Relaxed surfaces of ZnMg4O5 (I4/m)

Miller indices refer to the conventional cell with roughly a = 6.6 Å, c = 4.2 Å. A slab's termination, or an adsorbate's site, needn't be the most stable one. Unless it was free, the lattice is the bulk crystal's, which may come from another functional.

A (310) slab (20 Mg, 25 O and 5 Zn atoms), relaxed in r2SCAN+rVV10:
50
Lattice="4.1665 0 0 2.0832 10.4243 0 0 0 22.7219" pbc="T T F"
O 4.166 0.003 7.055
O 2.083 2.075 7.118
Mg 4.166 2.094 7.143
Zn 2.083 4.171 7.144
O 4.166 4.169 7.109
Mg 4.166 6.247 7.126
O 2.083 6.262 7.097
O 4.166 8.342 7.116
Mg 4.166 10.418 7.144
Mg 2.083 8.347 7.152
O 2.083 0.001 9.239
Zn 4.166 0.006 9.225
Mg 2.083 2.093 9.232
O 4.166 2.114 9.239
Mg 4.166 4.181 9.248
Mg 2.083 6.238 9.238
O 4.166 6.248 9.209
O 2.083 8.31 9.244
Mg 4.166 8.334 9.239
O 2.083 4.176 9.287
O 2.083 2.078 11.332
Mg 2.083 8.344 11.343
O 4.166 8.367 11.346
Mg 2.083 0.012 11.361
O 4.166 0.007 11.39
Mg 4.166 2.073 11.361
O 4.166 4.142 11.376
Mg 2.083 4.165 11.379
O 2.083 6.255 11.361
Zn 4.166 6.255 11.361
O 2.083 8.333 13.435
Zn 2.083 2.078 13.496
O 4.166 2.084 13.482
O 2.083 4.199 13.478
Mg 4.166 4.176 13.483
Mg 2.083 6.271 13.484
O 4.166 6.261 13.513
Mg 4.166 8.328 13.473
Mg 2.083 10.416 13.49
O 4.166 10.395 13.483
O 4.166 0.009 15.603
Mg 4.166 2.092 15.577
Mg 2.083 4.162 15.57
O 4.166 4.168 15.606
O 2.083 6.247 15.625
Mg 4.166 6.262 15.596
Zn 2.083 8.338 15.578
O 4.166 8.341 15.613
Mg 4.166 10.415 15.579
O 2.083 2.082 15.667

A (001) slab (20 Mg, 25 O and 5 Zn atoms), relaxed in r2SCAN+rVV10:
50
Lattice="6.5929 0 0 0 6.5929 0 0 0 22.6529" pbc="T T F"
O 3.296 3.296 7.03
Zn 0 0 7.102
O 4.602 0.664 7.077
Mg 2.621 1.318 7.113
O 0.664 1.991 7.077
Mg 5.275 2.621 7.113
Mg 1.318 3.972 7.113
O 5.929 4.602 7.077
Mg 3.972 5.275 7.113
O 1.991 5.929 7.077
O 0 0 9.222
Mg 4.619 0.669 9.21
O 2.625 1.295 9.209
Mg 0.669 1.974 9.21
O 5.298 2.625 9.209
Zn 3.296 3.296 9.182
O 1.295 3.968 9.209
Mg 5.924 4.619 9.21
O 3.968 5.298 9.209
Mg 1.974 5.924 9.21
Zn 0 0 11.326
O 4.587 0.673 11.326
Mg 2.628 1.325 11.326
O 0.673 2.006 11.326
Mg 5.268 2.628 11.326
O 3.296 3.296 11.326
Mg 1.325 3.965 11.326
O 5.92 4.587 11.326
Mg 3.965 5.268 11.326
O 2.006 5.92 11.326
O 0 0 13.431
Mg 4.619 0.669 13.443
O 2.625 1.295 13.444
Mg 0.669 1.974 13.443
O 5.298 2.625 13.444
O 1.295 3.968 13.444
Mg 5.924 4.619 13.443
O 3.968 5.298 13.444
Mg 1.974 5.924 13.443
Zn 3.296 3.296 13.47
Mg 2.621 1.318 15.54
Mg 5.275 2.621 15.54
Mg 1.318 3.972 15.54
Mg 3.972 5.275 15.54
Zn 0 0 15.551
O 4.602 0.664 15.576
O 0.664 1.991 15.576
O 3.296 3.296 15.623
O 5.929 4.602 15.576
O 1.991 5.929 15.576

A (310) slab (32 Mg, 40 O and 8 Zn atoms), relaxed in r2SCAN+rVV10 with the first 22 atoms held:
80
Lattice="4.1665 0 0 2.0832 10.4243 0 0 0 28.9765" pbc="T T F"
O 4.166 0.007 11.392
Zn 2.083 2.085 13.446
O 4.166 2.085 13.446
O 2.083 4.201 13.439
Mg 4.166 4.173 13.435
Mg 2.083 6.265 13.449
O 2.083 8.332 13.415
Mg 4.166 8.329 13.442
O 4.166 6.262 13.477
Mg 2.083 10.421 13.457
O 4.166 10.393 13.453
Mg 2.083 0.004 15.52
O 4.166 0.031 15.524
Mg 4.166 2.096 15.534
Mg 2.083 4.159 15.527
O 4.166 4.163 15.499
O 2.083 6.223 15.538
Mg 4.166 6.251 15.541
Zn 2.083 8.339 15.531
O 4.166 8.339 15.531
O 2.083 2.092 15.562
O 4.166 10.417 17.584
O 4.166 0.003 7.03
O 2.083 2.075 7.091
Mg 4.166 2.093 7.115
Zn 2.083 4.172 7.116
O 4.166 4.169 7.079
Mg 4.166 6.249 7.098
O 2.083 6.265 7.069
Mg 2.083 8.349 7.126
O 4.166 8.343 7.09
Mg 4.166 10.418 7.119
O 2.083 0.001 9.217
Zn 4.166 0.007 9.205
Mg 2.083 2.093 9.203
O 4.166 2.111 9.211
Mg 4.166 4.181 9.218
Mg 2.083 6.24 9.209
O 4.166 6.249 9.18
O 2.083 8.315 9.22
Mg 4.166 8.335 9.214
O 2.083 4.176 9.256
Mg 2.083 0.012 11.341
O 2.083 2.079 11.297
Mg 4.166 2.072 11.333
O 4.166 4.142 11.34
Mg 2.083 4.167 11.345
O 2.083 6.257 11.329
Zn 4.166 6.256 11.333
Mg 2.083 8.345 11.321
O 4.166 8.368 11.318
O 2.083 4.167 17.648
Zn 4.166 4.168 17.644
Mg 2.083 6.257 17.631
O 4.166 6.282 17.637
Mg 4.166 8.352 17.643
Mg 2.083 10.413 17.636
Mg 2.083 2.079 17.655
O 4.166 2.056 17.658
O 2.083 8.346 17.68
O 2.083 6.248 19.72
O 0 -0.001 19.759
O 2.083 2.109 19.757
Mg 4.166 2.09 19.763
Mg 2.083 4.184 19.767
O 4.166 4.175 19.796
Mg 4.166 6.243 19.759
Mg 2.083 8.332 19.774
O 4.166 8.313 19.766
Zn 4.166 10.418 19.771
Mg 4.166 0.007 21.857
Mg 2.083 2.075 21.85
O 4.166 2.081 21.887
O 2.083 4.159 21.908
Mg 4.166 4.176 21.879
Zn 2.083 6.252 21.86
O 4.166 6.255 21.898
O 2.083 8.349 21.886
Mg 4.166 8.332 21.862
O 4.166 10.421 21.946

A (001) slab (32 Mg, 40 O and 8 Zn atoms), relaxed in r2SCAN+rVV10 with the first 20 atoms held:
80
Lattice="6.5929 0 0 0 6.5929 0 0 0 28.9026" pbc="T T F"
O 0 0 13.41
Mg 4.615 0.671 13.41
O 2.621 1.291 13.41
Mg 0.671 1.978 13.41
O 5.302 2.621 13.41
Zn 3.296 3.296 13.41
O 1.291 3.972 13.41
Mg 5.922 4.615 13.41
O 3.972 5.302 13.41
Mg 1.978 5.922 13.41
Zn 0 0 15.493
O 4.588 0.676 15.493
Mg 2.626 1.319 15.493
O 0.676 2.005 15.493
Mg 5.274 2.626 15.493
O 3.296 3.296 15.493
Mg 1.319 3.967 15.493
O 5.917 4.588 15.493
Mg 3.967 5.274 15.493
O 2.005 5.917 15.493
O 4.601 0.664 7.041
O 0.664 1.991 7.041
O 3.296 3.296 6.993
O 5.929 4.601 7.041
O 1.991 5.929 7.041
Zn 0 0 7.066
Mg 2.621 1.318 7.077
Mg 5.275 2.621 7.077
Mg 1.318 3.972 7.077
Mg 3.972 5.275 7.077
Zn 3.296 3.296 9.144
O 0 0 9.187
Mg 4.619 0.669 9.174
O 2.625 1.295 9.174
Mg 0.669 1.974 9.174
O 5.298 2.625 9.174
O 1.295 3.968 9.174
Mg 5.924 4.619 9.174
O 3.968 5.298 9.174
Mg 1.974 5.924 9.174
Zn 0 0 11.296
O 4.588 0.673 11.292
Mg 2.626 1.323 11.293
O 0.673 2.005 11.292
Mg 5.27 2.626 11.293
O 3.296 3.296 11.289
Mg 1.323 3.967 11.293
O 5.919 4.588 11.292
Mg 3.967 5.27 11.293
O 2.005 5.919 11.292
O 0 0 17.614
Mg 4.619 0.67 17.609
O 2.623 1.291 17.611
Mg 0.67 1.974 17.609
O 5.302 2.623 17.611
Zn 3.296 3.296 17.606
O 1.291 3.97 17.611
Mg 5.923 4.619 17.609
O 3.97 5.302 17.611
Mg 1.974 5.923 17.609
O 4.592 0.672 19.729
Mg 2.628 1.323 19.729
O 0.672 2.001 19.729
Mg 5.27 2.628 19.729
O 3.296 3.296 19.715
Mg 1.323 3.965 19.729
O 5.921 4.592 19.729
Mg 3.965 5.27 19.729
O 2.001 5.921 19.729
Zn 0 0 19.758
Mg 4.615 0.675 21.826
Mg 0.675 1.978 21.826
Zn 3.296 3.296 21.836
Mg 5.918 4.615 21.826
Mg 1.978 5.918 21.826
O 0 0 21.909
O 2.632 1.305 21.861
O 5.288 2.632 21.861
O 1.305 3.961 21.861
O 3.961 5.288 21.861
